Relaxed structures: Fm-3m NdTe(100) on Fm-3m PmPo(100)

1 cell of NdTe(100) on 1 of PmPo(100), with [01-1] along [011]; the film is strained by +1.5% and +1.5% in the plane and −0.2% along its normal. The learned potential PET-MAD placed the film on the substrate, for up to three pairs of terminations. DFT then relaxed up to 6 Å on each side of the interface, with the rest of the substrate held and the rest of the film rigid, and the same atoms of each slab alone.

The interface (4 Nd, 4 Pm, 4 Po and 4 Te atoms), relaxed in r2SCAN+rVV10:
16
Lattice="4.5509 0 0 0 4.5509 0 0 0 38.4" pbc="T T F"
Po 0.013 4.548 7.516
Pm 2.294 2.276 8.121
Pm 0.011 0.002 11.002
Po 2.282 2.277 11.264
Pm 2.261 2.271 14.402
Po 4.537 4.545 14.371
Po 2.222 2.249 17.574
Pm 4.495 4.523 17.718
Nd 2.22 2.247 20.802
Te 4.494 4.522 20.806
Nd 4.476 4.515 23.927
Te 2.201 2.24 23.976
Te 4.474 4.515 27.024
Nd 2.198 2.239 27.181
Nd 4.48 4.515 30.105
Te 2.204 2.238 30.526

The strained slab of Fm-3m NdTe(100) alone (4 Nd and 4 Te atoms), relaxed in r2SCAN+rVV10:
8
Lattice="4.5509 0 0 0 4.5509 0 0 0 24" pbc="T T F"
Te 4.45 4.516 7.08
Nd 2.175 2.24 7.579
Nd 4.449 4.515 10.325
Te 2.174 2.24 10.58
Te 4.45 4.518 13.543
Nd 2.173 2.242 13.701
Nd 4.456 4.518 16.625
Te 2.18 2.241 17.045
